Relaxed structures from a DFT study of In on P's site at the P core of the perfect 60° dislocation in InP (F-43m)

They can include metastable forms and reference structures, such as a clean host or a free molecule. Learned potentials proposed many of the starting structures, and made any amorphous part.

The defect in the perfect supercell (In289P287, charge +2, net moment 2 μB), relaxed in r2SCAN:
576
Lattice="21.7031 -20.4618 0 21.7031 20.4618 0 0 0 16.707" pbc="T T T"
P 21.708 -17.899 0.002
In 24.122 -17.049 0.001
P 16.878 -14.495 0
P 24.113 -14.493 0
In 19.291 -13.64 0.001
In 26.523 -13.644 0.001
P 12.057 -11.086 0
P 19.287 -11.085 0
P 26.517 -11.086 0
In 14.468 -10.23 0
In 21.697 -10.232 0
In 28.922 -10.238 0.009
P 14.467 -7.674 -0.001
P 21.695 -7.675 -0.001
P 28.919 -7.678 0.001
In 9.65 -6.82 0
In 16.876 -6.821 0
In 24.102 -6.822 0
In 31.317 -6.829 0.045
P 9.649 -4.263 0
P 16.875 -4.263 -0.001
P 24.098 -4.265 -0.001
P 31.255 -4.27 0.03
In 4.84 -3.408 0.001
In 12.059 -3.41 -0.001
In 19.283 -3.41 -0.001
In 26.5 -3.406 0
P 4.83 -0.851 0.001
P 12.058 -0.851 -0.001
P 19.287 -0.852 -0.001
P 26.514 -0.851 0
P 33.753 -0.832 0.008
P 41.009 -0.847 0.005
In 0.023 0.01 0.002
In 7.242 0.001 0
In 14.468 -0.001 -0.001
In 21.696 0 -0.001
In 28.915 0.011 0.006
In 36.185 0.002 0.021
P 7.237 2.56 0
P 14.468 2.56 -0.001
P 21.701 2.558 0
P 28.932 2.562 0
P 36.172 2.552 -0.001
In 9.648 3.408 0
In 16.88 3.406 -0.001
In 24.11 3.412 0
In 38.586 3.414 0.005
P 9.645 5.971 0.001
P 16.883 5.97 -0.001
P 24.115 5.968 0
P 31.349 5.969 -0.001
In 12.056 6.811 0
In 19.298 6.813 0
In 26.526 6.823 0
In 33.76 6.822 0
P 12.056 9.386 0.003
P 19.301 9.374 0.002
P 26.529 9.379 0
In 14.48 10.184 0.015
In 21.716 10.227 0
In 28.941 10.232 0
P 14.502 12.795 0.048
P 21.717 12.786 0.004
P 28.942 12.789 0
In 16.942 13.631 0
In 24.131 13.642 0.002
P 24.13 16.199 0.003
In 19.384 17.065 0.027
P 38.668 -4.274 0.065
In 33.588 -3.354 0.277
In 20.504 -17.046 2.091
P 20.496 -14.492 2.089
P 27.729 -14.495 2.089
In 15.675 -13.638 2.09
In 22.908 -13.641 2.089
P 15.673 -11.084 2.088
P 22.902 -11.085 2.088
P 30.136 -11.087 2.091
In 10.853 -10.23 2.088
In 18.083 -10.23 2.089
In 25.31 -10.235 2.09
P 10.853 -7.674 2.088
P 18.081 -7.674 2.088
P 25.307 -7.677 2.088
P 32.542 -7.684 2.104
In 13.263 -6.821 2.088
In 20.489 -6.821 2.088
In 27.711 -6.826 2.096
In 34.937 -6.83 2.129
P 6.037 -4.263 2.089
P 13.262 -4.263 2.087
P 20.487 -4.263 2.088
P 27.685 -4.269 2.098
In 8.448 -3.41 2.089
In 15.671 -3.41 2.087
In 22.894 -3.409 2.087
In 30.07 -3.395 2.138
In 37.398 -3.386 2.111
P 1.216 -0.851 2.091
P 8.444 -0.852 2.088
P 15.672 -0.852 2.087
P 22.901 -0.852 2.088
P 30.129 -0.845 2.092
P 37.389 -0.843 2.101
In 3.629 0.003 2.09
In 10.854 -0.001 2.088
In 18.082 -0.001 2.087
In 25.307 0.004 2.09
In 32.529 0.028 2.118
In 39.808 0.011 2.096
P 3.62 2.559 2.089
P 10.852 2.559 2.088
P 18.085 2.559 2.087
P 25.316 2.559 2.088
P 32.552 2.573 2.089
P 39.793 2.562 2.091
In 6.032 3.409 2.089
In 13.263 3.406 2.088
In 20.496 3.408 2.088
In 27.723 3.417 2.089
In 34.969 3.415 2.091
P 13.263 5.97 2.089
P 20.5 5.966 2.089
P 27.731 5.97 2.088
P 34.967 5.968 2.087
In 8.435 6.813 2.091
In 15.676 6.806 2.089
In 22.912 6.819 2.088
In 30.141 6.823 2.087
P 15.688 9.375 2.103
P 22.914 9.377 2.09
P 30.145 9.378 2.088
In 10.841 10.214 2.1
In 18.105 10.222 2.092
In 25.327 10.231 2.089
P 18.102 12.781 2.1
P 25.328 12.788 2.09
In 20.521 13.635 2.094
In 27.741 13.642 2.089
P 20.538 16.192 2.116
In 22.947 17.056 2.098
P 34.985 -4.272 2.164
P 21.706 -17.903 4.178
In 24.119 -17.05 4.178
P 16.88 -14.492 4.177
P 24.113 -14.494 4.177
In 19.292 -13.639 4.178
In 26.523 -13.644 4.178
P 12.058 -11.084 4.176
P 19.288 -11.084 4.177
P 26.52 -11.085 4.177
In 14.468 -10.229 4.177
In 21.697 -10.231 4.177
In 28.927 -10.236 4.18
P 14.467 -7.673 4.176
P 21.694 -7.675 4.176
P 28.926 -7.676 4.179
In 9.651 -6.821 4.177
In 16.876 -6.82 4.176
In 24.1 -6.822 4.178
In 31.328 -6.821 4.191
P 9.651 -4.264 4.176
P 16.874 -4.263 4.176
P 24.091 -4.265 4.179
P 31.336 -4.262 4.183
P 38.598 -4.265 4.183
In 4.841 -3.409 4.18
In 12.06 -3.411 4.176
In 19.281 -3.409 4.175
In 26.49 -3.405 4.189
In 33.737 -3.394 4.229
P 4.829 -0.852 4.178
P 12.058 -0.852 4.176
P 19.286 -0.851 4.176
P 41.004 -0.851 4.18
P 26.515 -0.85 4.178
P 33.759 -0.844 4.183
In 0.013 0.004 4.179
In 7.241 -0.001 4.177
In 14.468 -0.002 4.176
In 21.695 0.001 4.176
In 28.918 0.013 4.184
In 36.172 0.012 4.188
P 7.236 2.557 4.177
P 14.468 2.559 4.176
P 21.701 2.558 4.176
P 28.932 2.564 4.178
P 36.173 2.562 4.179
In 9.646 3.406 4.177
In 16.879 3.406 4.176
In 24.11 3.412 4.176
In 31.339 3.422 4.182
In 38.587 3.417 4.179
P 9.644 5.966 4.177
P 16.883 5.967 4.177
P 24.116 5.968 4.176
P 31.349 5.974 4.176
In 12.054 6.811 4.179
In 19.296 6.814 4.177
In 26.526 6.823 4.176
In 33.761 6.824 4.177
P 12.057 9.373 4.18
P 19.3 9.374 4.181
P 26.53 9.378 4.177
In 14.466 10.22 4.186
In 21.714 10.226 4.179
In 28.941 10.231 4.176
P 14.479 12.78 4.183
P 21.715 12.784 4.182
P 28.943 12.787 4.177
In 16.891 13.64 4.182
In 24.129 13.64 4.179
P 24.134 16.196 4.186
In 19.31 17.057 4.184
In 20.503 -17.048 6.265
P 20.496 -14.493 6.265
P 27.73 -14.495 6.265
In 15.675 -13.637 6.265
In 22.908 -13.641 6.265
P 15.673 -11.083 6.265
P 22.903 -11.084 6.265
P 30.138 -11.087 6.265
In 10.854 -10.23 6.265
In 18.083 -10.229 6.265
In 25.312 -10.234 6.265
P 10.854 -7.674 6.265
P 18.08 -7.673 6.265
P 25.308 -7.675 6.265
P 32.552 -7.677 6.264
In 13.264 -6.82 6.265
In 20.488 -6.821 6.265
In 27.712 -6.821 6.265
In 34.962 -6.832 6.265
P 6.042 -4.265 6.266
P 13.262 -4.263 6.265
P 20.481 -4.264 6.265
P 27.714 -4.263 6.265
P 34.983 -4.274 6.265
In 8.451 -3.411 6.265
In 15.671 -3.41 6.265
In 22.885 -3.408 6.264
In 30.115 -3.402 6.264
In 37.392 -3.402 6.266
P 1.213 -0.852 6.266
P 8.444 -0.853 6.265
P 15.672 -0.851 6.265
P 22.9 -0.852 6.264
P 37.384 -0.85 6.266
P 30.135 -0.848 6.265
In 3.627 0.001 6.265
In 10.854 -0.002 6.265
In 18.081 -0.001 6.265
In 25.306 0.006 6.265
In 32.539 0.018 6.266
In 39.798 0.008 6.266
P 3.619 2.558 6.265
P 10.852 2.557 6.265
P 18.084 2.559 6.265
P 25.315 2.561 6.265
P 32.553 2.567 6.266
P 39.792 2.56 6.266
In 6.03 3.408 6.265
In 13.263 3.404 6.265
In 20.496 3.407 6.265
In 27.723 3.418 6.265
In 34.965 3.42 6.266
P 13.264 5.965 6.265
P 20.5 5.966 6.265
P 27.731 5.972 6.265
P 34.966 5.972 6.266
In 8.436 6.814 6.265
In 15.674 6.811 6.265
In 22.912 6.817 6.265
In 30.141 6.826 6.266
P 15.681 9.373 6.265
P 22.916 9.375 6.266
P 30.145 9.38 6.265
In 10.842 10.223 6.265
In 18.093 10.226 6.265
In 25.328 10.229 6.266
P 18.095 12.786 6.265
P 25.329 12.786 6.266
In 20.51 13.64 6.266
In 27.741 13.64 6.266
P 20.511 16.196 6.266
In 22.924 17.054 6.266
In 28.927 -10.236 8.349
In 31.327 -6.821 8.337
P 24.091 -4.265 8.35
P 31.335 -4.262 8.346
P 38.597 -4.265 8.35
In 26.49 -3.405 8.341
In 33.736 -3.394 8.3
P 33.758 -0.845 8.348
In 28.918 0.013 8.346
In 36.172 0.012 8.344
In 31.339 3.422 8.35
P 12.057 9.373 8.349
P 19.3 9.374 8.35
In 14.466 10.219 8.344
P 14.479 12.78 8.346
P 21.715 12.784 8.35
In 16.891 13.64 8.349
P 24.133 16.196 8.347
In 19.31 17.057 8.348
P 21.706 -17.903 8.353
In 24.119 -17.05 8.353
P 16.88 -14.492 8.353
P 24.113 -14.494 8.353
In 19.292 -13.639 8.353
In 26.523 -13.644 8.352
P 12.058 -11.084 8.355
P 19.287 -11.084 8.353
P 26.52 -11.085 8.353
In 14.468 -10.229 8.354
In 21.697 -10.232 8.352
P 14.467 -7.674 8.354
P 21.694 -7.675 8.353
P 28.925 -7.676 8.351
In 9.651 -6.821 8.354
In 16.876 -6.82 8.354
In 24.1 -6.822 8.351
P 9.651 -4.264 8.355
P 16.874 -4.263 8.354
In 4.841 -3.409 8.351
In 12.06 -3.411 8.354
In 19.281 -3.409 8.355
P 4.829 -0.852 8.353
P 12.058 -0.852 8.354
P 19.286 -0.851 8.354
P 41.004 -0.851 8.351
P 26.514 -0.85 8.352
In 0.013 0.004 8.352
In 7.241 -0.001 8.353
In 14.468 -0.002 8.354
In 21.695 0.001 8.353
P 7.235 2.557 8.353
P 14.468 2.559 8.354
P 21.701 2.558 8.353
P 28.932 2.564 8.353
P 36.173 2.562 8.352
In 9.646 3.406 8.352
In 16.879 3.405 8.354
In 24.11 3.412 8.354
In 38.587 3.417 8.351
P 9.644 5.966 8.352
P 16.883 5.967 8.352
P 24.116 5.968 8.354
P 31.349 5.973 8.355
In 12.054 6.811 8.35
In 19.296 6.814 8.353
In 26.526 6.823 8.354
In 33.761 6.824 8.354
P 26.53 9.378 8.354
In 21.714 10.226 8.352
In 28.942 10.231 8.355
P 28.943 12.787 8.354
In 24.128 13.64 8.353
In 20.504 -17.047 10.44
P 20.496 -14.493 10.441
P 27.729 -14.495 10.441
In 15.675 -13.638 10.441
In 22.908 -13.641 10.441
P 15.673 -11.084 10.442
P 22.902 -11.085 10.441
P 30.136 -11.088 10.439
In 10.853 -10.23 10.443
In 18.083 -10.23 10.442
In 25.31 -10.235 10.439
P 10.853 -7.674 10.443
P 18.081 -7.674 10.442
P 25.306 -7.677 10.441
P 32.542 -7.684 10.425
In 13.263 -6.821 10.442
In 20.489 -6.821 10.441
In 27.71 -6.826 10.434
In 34.937 -6.83 10.4
P 6.037 -4.263 10.441
P 13.262 -4.263 10.443
P 20.487 -4.263 10.442
P 27.683 -4.269 10.431
P 34.983 -4.272 10.365
In 8.448 -3.41 10.442
In 15.671 -3.41 10.443
In 22.893 -3.409 10.441
In 30.068 -3.395 10.391
In 37.395 -3.387 10.421
P 1.215 -0.851 10.44
P 8.444 -0.852 10.442
P 15.672 -0.852 10.442
P 22.901 -0.853 10.441
P 30.129 -0.845 10.437
P 37.388 -0.843 10.431
In 3.629 0.003 10.441
In 10.854 -0.001 10.442
In 18.082 -0.001 10.442
In 25.307 0.004 10.44
In 32.529 0.026 10.414
In 39.807 0.01 10.435
P 3.62 2.559 10.441
P 10.852 2.559 10.441
P 18.085 2.559 10.442
P 25.316 2.559 10.442
P 32.552 2.572 10.442
P 39.792 2.561 10.441
In 6.032 3.408 10.441
In 13.263 3.406 10.442
In 20.496 3.408 10.442
In 27.723 3.417 10.441
In 34.969 3.415 10.441
P 13.263 5.97 10.441
P 20.5 5.966 10.441
P 27.731 5.97 10.443
P 34.967 5.967 10.444
In 8.435 6.813 10.438
In 15.676 6.806 10.441
In 22.912 6.819 10.442
In 30.141 6.824 10.444
P 15.688 9.374 10.427
P 22.915 9.377 10.441
P 30.145 9.378 10.443
In 10.84 10.214 10.43
In 18.105 10.221 10.438
In 25.327 10.231 10.442
P 18.102 12.781 10.431
P 25.328 12.788 10.441
In 20.52 13.635 10.437
In 27.741 13.642 10.442
P 20.536 16.192 10.418
In 22.946 17.056 10.434
In 33.586 -3.359 12.255
P 21.707 -17.9 12.53
In 24.122 -17.049 12.53
P 16.878 -14.495 12.53
P 24.113 -14.493 12.53
In 19.291 -13.64 12.529
In 26.523 -13.645 12.528
P 12.058 -11.086 12.531
P 19.287 -11.085 12.53
P 26.516 -11.086 12.529
In 14.468 -10.23 12.53
In 21.697 -10.232 12.529
In 28.922 -10.239 12.521
P 14.467 -7.674 12.531
P 21.695 -7.675 12.53
P 28.918 -7.679 12.528
In 9.65 -6.82 12.531
In 16.876 -6.821 12.53
In 24.102 -6.822 12.529
In 31.316 -6.828 12.484
P 9.649 -4.263 12.531
P 16.875 -4.263 12.53
P 24.098 -4.265 12.53
P 31.251 -4.271 12.498
P 38.662 -4.272 12.472
In 4.84 -3.408 12.53
In 12.059 -3.41 12.53
In 19.283 -3.41 12.53
In 26.5 -3.406 12.53
P 4.83 -0.851 12.53
P 12.058 -0.851 12.53
P 19.287 -0.852 12.53
P 26.514 -0.851 12.529
P 33.753 -0.835 12.524
P 41.008 -0.847 12.526
In 0.022 0.009 12.529
In 7.242 0.001 12.53
In 14.468 -0.001 12.53
In 21.696 0 12.53
In 28.915 0.011 12.523
In 36.184 0.001 12.51
P 7.237 2.56 12.53
P 14.469 2.56 12.53
P 21.701 2.558 12.53
P 28.932 2.562 12.53
P 36.171 2.551 12.533
In 9.648 3.407 12.53
In 16.88 3.406 12.531
In 24.11 3.412 12.53
In 31.34 3.416 12.533
In 38.586 3.414 12.526
P 9.645 5.971 12.529
P 16.883 5.969 12.53
P 24.115 5.968 12.53
P 31.349 5.969 12.532
In 12.056 6.811 12.529
In 19.298 6.813 12.529
In 26.526 6.823 12.531
In 33.76 6.822 12.531
P 12.055 9.385 12.526
P 19.302 9.374 12.528
P 26.529 9.379 12.531
In 14.48 10.182 12.514
In 21.716 10.227 12.53
In 28.941 10.232 12.531
P 14.502 12.792 12.48
P 21.717 12.786 12.527
P 28.942 12.789 12.53
In 16.941 13.631 12.53
In 24.131 13.642 12.529
P 24.13 16.199 12.529
In 19.38 17.065 12.506
In 20.509 -17.045 14.619
P 20.495 -14.492 14.619
P 27.73 -14.492 14.618
In 15.674 -13.64 14.619
In 22.908 -13.641 14.618
P 15.672 -11.086 14.619
P 22.903 -11.084 14.618
P 30.124 -11.083 14.618
In 10.853 -10.23 14.619
In 18.082 -10.231 14.619
In 25.311 -10.233 14.618
P 10.853 -7.674 14.619
P 18.081 -7.675 14.618
P 25.31 -7.675 14.618
P 32.501 -7.661 14.618
In 34.972 -7.251 14.617
In 13.263 -6.82 14.618
In 20.489 -6.821 14.618
In 27.713 -6.821 14.618
P 6.037 -4.263 14.619
P 13.262 -4.263 14.618
P 20.487 -4.264 14.618
P 27.709 -4.264 14.618
In 34.972 -4.13 14.619
In 8.448 -3.409 14.619
In 15.672 -3.41 14.618
In 22.893 -3.409 14.618
In 30.101 -3.387 14.618
In 37.719 -3.365 14.624
P 8.444 -0.851 14.619
P 15.673 -0.852 14.618
P 22.901 -0.853 14.618
P 1.216 -0.85 14.619
P 30.122 -0.843 14.618
P 37.387 -0.842 14.62
In 3.631 0.004 14.619
In 10.855 0 14.618
In 18.082 -0.001 14.618
In 25.307 0.004 14.618
In 32.523 0.004 14.618
In 39.831 0.021 14.62
P 3.621 2.561 14.619
P 10.853 2.56 14.618
P 18.086 2.559 14.618
P 25.316 2.559 14.618
P 32.554 2.554 14.619
P 39.791 2.569 14.619
In 6.034 3.41 14.619
In 13.263 3.407 14.618
In 20.497 3.408 14.618
In 27.723 3.416 14.619
In 34.965 3.412 14.619
P 13.264 5.972 14.618
P 20.5 5.967 14.618
P 27.731 5.97 14.619
P 34.966 5.964 14.619
In 8.438 6.81 14.618
In 15.677 6.81 14.618
In 22.912 6.819 14.619
In 30.141 6.824 14.619
P 15.682 9.384 14.618
P 22.915 9.377 14.619
P 30.144 9.379 14.619
In 10.831 10.188 14.618
In 18.107 10.214 14.618
In 25.328 10.231 14.619
P 18.115 12.778 14.618
P 25.328 12.789 14.619
In 20.533 13.641 14.619
In 27.74 13.642 14.619
P 20.523 16.2 14.619
In 22.941 17.057 14.619
In 31.34 3.416 16.705
